Relaxed structures: R-3m PdCoO2(0001) on P63/mmc WB2(0001)

13 cells of PdCoO2(0001) on 12 of WB2(0001), with [7-5-20] along [1-100]; the film is strained by +2.5% and +2.5% in the plane and −0.8% along its normal. The learned potential PET-MAD placed the film on the substrate, for up to three pairs of terminations. DFT then relaxed up to 6 Å on each side of the interface, with the rest of the substrate held and the rest of the film rigid, and the same atoms of each slab alone.

The interface (96 B, 26 Co, 52 O, 26 Pd and 48 W atoms), relaxed in r2SCAN+rVV10:
248
Lattice="0 10.4126 0 -9.0176 -5.2063 0 0 0 38.4" pbc="T T F"
B -7.513 -2.605 7.137
B -7.514 -0.87 7.124
B -4.508 -0.87 7.124
B -9.016 -0.002 7.137
B -6.01 -0.002 7.137
B -3.004 -0.002 7.137
B -6.011 1.734 7.124
B -3.005 1.734 7.124
B 0.001 1.734 7.124
B -7.513 2.602 7.137
B -4.507 2.602 7.137
B -1.501 2.602 7.137
B -7.514 4.337 7.124
B -4.508 4.337 7.124
B -1.502 4.337 7.124
B -9.016 5.205 7.137
B -6.01 5.205 7.137
B -3.004 5.205 7.137
B -6.011 6.94 7.124
B -3.005 6.94 7.124
B 0.001 6.94 7.124
B -4.507 7.808 7.137
B -1.501 7.808 7.137
B -1.502 9.543 7.124
W -7.511 -4.338 8.704
W -9.014 -1.734 8.704
W -6.009 -1.734 8.704
W -3.003 -1.734 8.704
W -7.511 0.869 8.704
W -4.506 0.869 8.704
W -1.5 0.869 8.704
W -9.014 3.472 8.704
W -6.009 3.472 8.704
W -3.003 3.472 8.704
W -4.506 6.075 8.704
W -1.5 6.075 8.704
B -6.011 -3.472 10.292
B -7.514 -0.869 10.292
B -4.509 -0.869 10.292
B -1.503 -0.868 10.292
B -6.011 1.735 10.292
B -3.006 1.735 10.292
B 0 1.735 10.292
B -7.514 4.338 10.292
B -4.509 4.338 10.292
B -1.503 4.338 10.292
B -3.006 6.941 10.292
B 0 6.941 10.292
B -6.012 -1.738 10.942
B -7.515 0.865 10.942
B -4.509 0.865 10.942
B -1.503 0.865 10.942
B -6.012 3.468 10.942
B -3.006 3.468 10.942
B 0 3.468 10.942
B -7.515 6.071 10.942
B -4.509 6.071 10.942
B -1.503 6.071 10.942
B -3.006 8.674 10.942
B 0 8.674 10.942
W -6.012 -3.471 12.502
W -7.515 -0.868 12.502
W -4.509 -0.868 12.502
W -1.503 -0.868 12.502
W -6.012 1.735 12.502
W -3.006 1.735 12.502
W 0 1.735 12.502
W -7.515 4.339 12.502
W -4.509 4.339 12.502
W -1.503 4.339 12.502
W -3.006 6.942 12.502
W 0 6.942 12.502
B -7.515 -4.339 14.095
B -7.515 -2.603 14.095
B -4.509 -2.603 14.095
B -6.012 -1.735 14.095
B -3.006 -1.735 14.095
B -6.012 0 14.095
B -3.006 0 14.095
B 0 0 14.095
B -7.515 0.868 14.095
B -4.509 0.868 14.095
B -1.503 0.868 14.095
B -7.515 2.603 14.095
B -4.509 2.603 14.095
B -1.503 2.603 14.095
B -6.012 3.471 14.095
B -3.006 3.471 14.095
B 0 3.471 14.095
B -6.012 5.206 14.095
B -3.006 5.206 14.095
B 0 5.206 14.095
B -4.509 6.074 14.095
B -1.503 6.074 14.095
B -1.503 7.809 14.095
B 0 8.677 14.095
W -9.016 -3.465 15.689
W -7.508 -0.872 15.697
W -4.499 -0.875 15.684
W -1.5 -0.863 15.685
W -6.014 1.73 15.687
W -3.01 1.734 15.684
W -7.513 4.342 15.677
W -4.508 4.333 15.679
W -1.505 4.334 15.701
W -6.003 6.939 15.676
W -2.998 6.936 15.691
W 0.001 6.945 15.698
B -7.509 -4.323 17.28
B -5.988 -1.753 17.288
B -4.518 0.85 17.299
B -7.517 0.86 17.303
B -1.512 0.887 17.299
B -9.014 3.496 17.289
B -6.03 3.466 17.281
B -3.03 3.461 17.288
B -0.001 3.477 17.305
B -4.498 6.058 17.279
B -1.496 6.073 17.305
B -2.985 8.676 17.302
B -9.01 -3.452 17.927
B -7.49 -0.882 17.944
B -4.478 -0.892 17.937
B -1.495 -0.829 17.939
B -6.029 1.73 17.925
B -3.042 1.723 17.935
B -4.535 4.325 17.91
B -1.522 4.327 17.948
B -7.512 4.363 17.908
B -5.992 6.926 17.909
B -2.997 6.928 17.926
B 0.001 6.964 17.951
W -7.481 -4.292 19.448
W -5.912 -1.797 19.446
W -6.081 3.469 19.449
W -9.015 3.582 19.447
W -4.486 6.015 19.447
W -7.517 0.822 19.469
W -4.6 0.815 19.464
W -1.501 0.988 19.463
W -3.104 3.419 19.453
W -0.018 3.499 19.478
W -1.478 6.079 19.477
W -2.91 8.618 19.471
Pd -8.66 -3.225 21.582
Pd -4.076 -1.177 21.603
Pd -6.683 -0.852 21.632
Pd -1.445 -0.259 21.62
Pd -3.551 1.566 21.614
Pd -6.435 1.904 21.586
Pd -1.871 3.588 21.626
Pd -4.663 4.224 21.553
Pd -7.545 4.506 21.554
Pd -0.001 5.27 21.636
Pd -3.008 6.503 21.585
Pd -5.856 6.863 21.552
Pd -0.591 7.701 21.626
O -8.345 -2.835 23.672
O -3.507 -1.582 23.668
O -6.265 -0.81 23.692
O -1.395 0.358 23.677
O -4.13 1.213 23.671
O -6.912 1.991 23.673
O -2.073 3.216 23.692
O -4.842 4.013 23.664
O -7.63 4.777 23.666
O -0.003 5.207 23.707
O -2.793 6.031 23.671
O -5.574 6.81 23.663
O -0.691 7.989 23.698
Co -7.178 -4.02 24.61
Co -5.101 -2.007 24.62
Co -7.87 -1.216 24.624
Co -3.011 -0.004 24.623
Co -5.776 0.798 24.613
Co -8.549 1.598 24.626
Co -0.93 1.991 24.615
Co -3.697 2.807 24.62
Co -6.467 3.598 24.61
Co -1.629 4.812 24.624
Co -4.402 5.612 24.61
Co -2.324 7.612 24.615
Co -0.231 9.598 24.623
O -8.793 -4.42 25.543
O -6.721 -2.421 25.546
O -4.631 -0.405 25.547
O -7.391 0.39 25.548
O -2.545 1.599 25.548
O -5.311 2.399 25.542
O -8.08 3.195 25.546
O -0.476 3.594 25.547
O -3.246 4.416 25.545
O -6.016 5.2 25.54
O -1.163 6.416 25.548
O -3.943 7.212 25.542
O -1.855 9.204 25.548
Pd -8.79 -4.41 27.536
Pd -6.708 -2.407 27.536
Pd -4.628 -0.405 27.536
Pd -7.402 0.396 27.536
Pd -2.547 1.598 27.536
Pd -5.321 2.398 27.536
Pd -8.096 3.199 27.536
Pd -0.466 3.6 27.536
Pd -3.24 4.401 27.536
Pd -6.015 5.202 27.536
Pd -1.159 6.403 27.536
Pd -3.934 7.204 27.536
Pd -1.853 9.207 27.536
O -8.79 -4.408 29.502
O -6.709 -2.405 29.502
O -4.628 -0.403 29.502
O -7.402 0.398 29.502
O -2.547 1.599 29.502
O -5.321 2.4 29.502
O -8.096 3.201 29.502
O -0.466 3.602 29.502
O -3.24 4.403 29.502
O -6.015 5.204 29.502
O -1.16 6.405 29.502
O -3.934 7.206 29.502
O -1.853 9.209 29.502
Co -8.328 -2.805 30.456
Co -3.473 -1.603 30.456
Co -6.247 -0.802 30.456
Co -1.391 0.399 30.456
Co -4.166 1.2 30.456
Co -6.941 2.001 30.456
Co -2.085 3.202 30.456
Co -4.86 4.003 30.456
Co -7.635 4.804 30.456
Co -0.004 5.205 30.456
Co -2.779 6.006 30.456
Co -5.553 6.807 30.456
Co -0.698 8.008 30.456
O -7.172 -4.006 31.293
O -5.091 -2.004 31.293
O -7.865 -1.203 31.293
O -3.01 -0.001 31.293
O -5.784 0.799 31.293
O -8.559 1.601 31.293
O -0.929 2.001 31.293
O -3.703 2.802 31.293
O -6.478 3.603 31.293
O -1.622 4.804 31.293
O -4.397 5.605 31.293
O -2.316 7.608 31.293
O -0.235 9.61 31.293

The strained slab of R-3m PdCoO2(0001) alone (26 Co, 52 O and 26 Pd atoms), relaxed in r2SCAN+rVV10:
104
Lattice="0 10.4126 0 -9.0176 -5.2063 0 0 0 23.04" pbc="T T F"
Pd -8.344 -2.815 6.712
Pd -3.473 -1.599 6.712
Pd -6.255 -0.806 6.712
Pd -1.398 0.394 6.718
Pd -4.165 1.19 6.712
Pd -6.949 1.996 6.712
Pd -2.089 3.187 6.712
Pd -4.871 3.996 6.711
Pd -7.653 4.803 6.713
Pd -0.01 5.201 6.712
Pd -2.783 6.001 6.711
Pd -5.563 6.805 6.712
Pd -0.705 8.015 6.712
O -8.333 -2.815 8.736
O -3.476 -1.614 8.737
O -6.251 -0.813 8.735
O -1.395 0.389 8.738
O -4.169 1.189 8.736
O -6.944 1.991 8.735
O -2.089 3.191 8.736
O -4.864 3.993 8.735
O -7.639 4.795 8.736
O -0.008 5.195 8.735
O -2.783 5.995 8.735
O -5.558 6.797 8.736
O -0.702 7.999 8.736
Co -7.176 -4.016 9.665
Co -5.095 -2.014 9.665
Co -7.87 -1.213 9.664
Co -3.014 -0.012 9.666
Co -5.789 0.789 9.664
Co -8.563 1.59 9.664
Co -0.933 1.99 9.666
Co -3.708 2.791 9.665
Co -6.482 3.592 9.665
Co -1.627 4.794 9.665
Co -4.402 5.595 9.664
Co -2.32 7.597 9.665
Co -0.239 9.599 9.666
O -8.794 -4.418 10.599
O -6.713 -2.415 10.598
O -4.633 -0.412 10.598
O -7.407 0.388 10.598
O -2.552 1.59 10.599
O -5.326 2.391 10.598
O -8.1 3.191 10.598
O -0.47 3.593 10.598
O -3.245 4.394 10.598
O -6.02 5.194 10.598
O -1.163 6.395 10.598
O -3.939 7.196 10.598
O -1.858 9.198 10.599
Pd -8.796 -4.418 12.594
Pd -6.715 -2.416 12.594
Pd -4.634 -0.413 12.594
Pd -7.409 0.388 12.594
Pd -2.553 1.589 12.594
Pd -5.328 2.39 12.594
Pd -8.102 3.191 12.594
Pd -0.472 3.592 12.594
Pd -3.247 4.393 12.594
Pd -6.021 5.194 12.594
Pd -1.166 6.395 12.594
Pd -3.94 7.196 12.594
Pd -1.859 9.198 12.594
O -8.796 -4.416 14.559
O -6.715 -2.413 14.559
O -4.634 -0.411 14.559
O -7.409 0.39 14.559
O -2.553 1.591 14.559
O -5.328 2.392 14.559
O -8.103 3.193 14.559
O -0.472 3.594 14.559
O -3.247 4.395 14.559
O -6.022 5.196 14.559
O -1.166 6.397 14.559
O -3.941 7.198 14.559
O -1.86 9.201 14.559
Co -8.335 -2.813 15.514
Co -3.479 -1.612 15.514
Co -6.254 -0.811 15.514
Co -1.398 0.391 15.514
Co -4.173 1.192 15.514
Co -6.947 1.993 15.514
Co -2.092 3.194 15.514
Co -4.866 3.995 15.514
Co -7.641 4.796 15.514
Co -0.011 5.197 15.514
Co -2.785 5.998 15.514
Co -5.56 6.799 15.514
Co -0.704 8 15.514
O -7.178 -4.014 16.35
O -5.097 -2.012 16.35
O -7.872 -1.211 16.35
O -3.016 -0.01 16.35
O -5.791 0.791 16.35
O -8.565 1.592 16.35
O -0.935 1.993 16.35
O -3.71 2.794 16.35
O -6.484 3.595 16.35
O -1.629 4.796 16.35
O -4.404 5.597 16.35
O -2.322 7.6 16.35
O -0.241 9.602 16.35
